Relaxed structures from a DFT study of these cases:
- bulk polar (Pca21) HfO2; stress-free
- bulk NiAs-type MoN; stress-free
- a shorted capacitor of polar (Pca21) HfO2 (001) between Mo-ended MoN(0001) electrodes; 8 cation planes thick, NiAs-type MoN strained to fit the film, abrupt single-domain model

They can include metastable forms, forms that only their symmetry keeps from distorting, and reference structures, such as a clean host or a free molecule. Many lattices were held, and may come from another functional. Learned potentials proposed many of the starting structures, and made any amorphous part.

A periodic stack of film and electrode (48 Hf, 50 Mo, 40 N and 96 O atoms), relaxed in r2SCAN+rVV10 with its third lattice vector free:
234
Lattice="5.2214 0 0 0 15.0354 0 -2.5389 1.8081 33.6098" pbc="T T T"
Hf 2.415 12.425 0.007
Hf 2.4 2.475 0.057
Hf 5.039 4.993 0.057
O 0.692 1.501 0.68
O 3.316 5.861 0.73
O 3.357 10.815 0.74
O 0.727 11.457 0.694
O 3.357 0.873 0.761
O 0.781 6.513 0.837
O 3.974 3.477 1.097
O 1.367 8.904 1.132
O 3.953 13.431 1.086
O 1.349 13.928 1.146
O 1.359 3.893 1.209
O 3.99 8.423 1.2
Hf 0.107 2.508 2.474
Hf 2.725 4.875 2.498
Hf 0.145 7.531 2.538
Hf 2.77 9.837 2.485
Hf 0.132 12.505 2.457
Hf 2.735 14.862 2.478
O 1.868 1.525 3.149
O 1.893 11.555 3.141
O 4.49 0.803 3.177
O 4.504 5.817 3.182
O 1.893 6.541 3.245
O 4.502 10.827 3.194
O 3.778 3.47 3.686
O 1.166 3.864 3.725
O 1.205 8.91 3.73
O 3.798 13.481 3.681
O 1.179 13.888 3.7
O 3.809 8.478 3.75
Hf 2.395 2.505 4.992
Hf -0.207 4.843 5.009
Hf 2.406 7.528 5.042
Hf -0.209 9.852 5.025
Hf 2.402 12.526 4.987
Hf -0.209 14.856 4.991
O 3.251 0.788 5.652
O 0.644 1.532 5.66
O 3.257 5.807 5.68
O 0.639 6.556 5.688
O 3.252 10.818 5.674
O 0.65 11.566 5.664
O 3.952 3.455 6.229
O 1.344 3.881 6.242
O 3.953 13.479 6.229
O 1.344 13.904 6.234
O 3.951 8.478 6.272
O 1.336 8.903 6.267
Hf 0.137 2.505 7.511
Hf 2.748 4.835 7.519
Hf 0.138 7.526 7.54
Hf 2.75 9.853 7.538
Hf 0.139 12.534 7.516
Hf 2.749 14.853 7.509
O 4.51 0.784 8.165
O 1.902 1.541 8.16
O 4.513 5.798 8.174
O 1.904 6.559 8.179
O 4.516 10.811 8.173
O 1.899 11.574 8.173
O 3.814 3.457 8.754
O 1.202 3.88 8.758
O 3.815 8.473 8.785
O 1.204 8.901 8.786
O 3.811 13.48 8.764
O 1.203 13.91 8.763
Hf 2.408 2.501 10.02
Hf -0.202 4.838 10.026
Hf 2.4 7.53 10.047
Hf 2.394 12.532 10.04
Hf -0.212 14.848 10.031
Hf -0.217 9.85 10.052
O 3.249 0.778 10.678
O 0.635 1.547 10.658
O 3.244 5.791 10.664
O 0.634 6.566 10.68
O 3.227 10.796 10.666
O 0.619 11.587 10.666
O 3.952 3.456 11.269
O 1.344 3.882 11.269
O 3.935 8.466 11.305
O 1.328 8.904 11.303
O 3.941 13.475 11.291
O 1.326 13.915 11.294
Hf 0.146 2.501 12.517
Hf 2.756 4.841 12.522
Hf 2.76 14.837 12.549
Hf 0.148 7.54 12.556
Hf 2.746 9.857 12.568
Hf 0.136 12.521 12.56
O 1.929 1.56 13.141
O -0.678 5.775 13.135
O -0.674 10.754 13.12
O 1.934 11.624 13.122
O -0.685 0.771 13.173
O 1.926 6.573 13.169
O 3.84 3.457 13.784
O 1.225 3.878 13.781
O 3.829 8.447 13.831
O 1.211 8.914 13.829
O 3.821 13.462 13.823
O 1.219 13.93 13.826
Hf 2.431 2.481 14.989
Hf -0.186 4.864 14.995
Hf 2.383 7.529 15.066
Hf -0.269 9.839 15.069
Hf 2.339 12.536 15.069
Hf -0.228 14.841 15.06
O 3.141 10.739 15.49
O 0.53 11.639 15.498
O 0.669 1.541 15.645
O 3.264 5.783 15.616
O 0.604 6.601 15.608
O 3.225 15.782 15.61
O 3.968 3.455 16.332
O 1.351 3.886 16.314
O 3.829 8.42 16.427
O 1.25 8.935 16.357
O 3.863 13.447 16.353
O 1.217 13.961 16.431
Hf 0.231 2.526 17.47
Hf 2.822 4.807 17.484
Hf 2.667 9.905 17.521
Hf 0.054 12.477 17.529
Hf 0.19 7.614 17.6
Hf 2.808 14.76 17.599
O -0.674 10.612 17.815
O 1.944 11.777 17.811
O -1.03 1.109 18.004
O 1.62 6.271 17.99
O -0.955 6.033 18.33
O 1.6 1.279 18.41
Mo -0.831 10.483 19.932
Mo 1.827 11.931 19.931
Mo 1.79 2.85 19.979
Mo -0.966 4.552 20.012
Mo -1.05 1.379 20.062
Mo 1.681 6.041 20.055
Mo -1.062 7.434 20.122
Mo 1.768 8.871 20.133
Mo -0.933 13.484 20.132
Mo 1.713 14.937 20.143
N 0.863 4.438 21.215
N 0.848 10.499 21.239
N 0.723 1.507 21.289
N 3.474 2.965 21.34
N 3.473 11.869 21.331
N 0.92 13.371 21.311
N 3.337 5.88 21.397
N 0.8 7.442 21.412
N 3.538 9.025 21.383
N 3.438 14.981 21.487
Mo 1.549 3.025 22.703
Mo -0.768 4.383 22.732
Mo 1.574 11.856 22.741
Mo 1.497 14.983 22.73
Mo -0.746 1.506 22.799
Mo 1.521 5.836 22.769
Mo -0.731 7.446 22.826
Mo 1.537 9.056 22.765
Mo -0.737 10.503 22.753
Mo -0.71 13.366 22.754
N 2.534 1.482 24.014
N 2.637 4.433 24.008
N 2.531 7.437 24.019
N 2.635 10.466 24.035
N 2.589 13.408 23.984
N 0.008 2.994 24.211
N -0.06 5.899 24.216
N -0.062 8.969 24.19
N 0.026 11.944 24.23
N -0.101 14.936 24.172
Mo 1.904 14.905 25.406
Mo -1.123 1.503 25.47
Mo 1.889 3.027 25.47
Mo -1.06 4.399 25.513
Mo 1.903 5.899 25.478
Mo -1.121 7.443 25.507
Mo 1.903 8.954 25.476
Mo -1.085 10.51 25.531
Mo 1.894 11.975 25.479
Mo -1.089 13.359 25.495
N 0.84 16.456 26.636
N 0.834 7.463 26.724
N 0.839 4.456 26.818
N 0.845 10.413 26.759
N 0.817 13.458 26.759
N -1.774 8.944 26.943
N -1.795 14.949 26.862
N -1.762 2.94 26.961
N -1.77 5.953 26.962
N -1.781 11.947 27
Mo 1.519 15.025 28.126
Mo 1.519 2.819 28.159
Mo 1.532 6.046 28.204
Mo 1.57 8.883 28.236
Mo 1.456 11.934 28.191
Mo -0.747 13.569 28.229
Mo -0.71 16.366 28.164
Mo -0.72 4.542 28.263
Mo -0.694 7.478 28.274
Mo -0.697 10.363 28.252
N 2.467 13.475 29.425
N 2.69 16.428 29.371
N 2.496 4.361 29.458
N 2.603 10.388 29.522
N -0.071 2.87 29.574
N 2.627 7.518 29.572
N -0.153 11.959 29.604
N 0.04 6.018 29.719
N 0.006 15.015 29.652
N 0.016 8.957 29.757
Mo 1.861 2.761 30.806
Mo -1.097 4.268 30.793
Mo 1.829 11.879 30.767
Mo 1.889 15.06 30.8
Mo 1.956 6.004 30.863
Mo -1.213 13.356 30.872
Mo -1.085 16.596 30.925
Mo -0.996 7.523 30.986
Mo 1.92 9.005 31.027
Mo -1.027 10.517 30.993
O 0.85 4.358 31.906
O 0.732 13.557 31.863
O 0.862 16.332 32.138
O -1.61 5.725 32.238
O 0.914 10.626 32.23
O -1.726 15.045 32.278
Hf -0.138 9.303 33.551
Hf 2.515 11.586 33.58
Hf 2.485 16.69 33.564
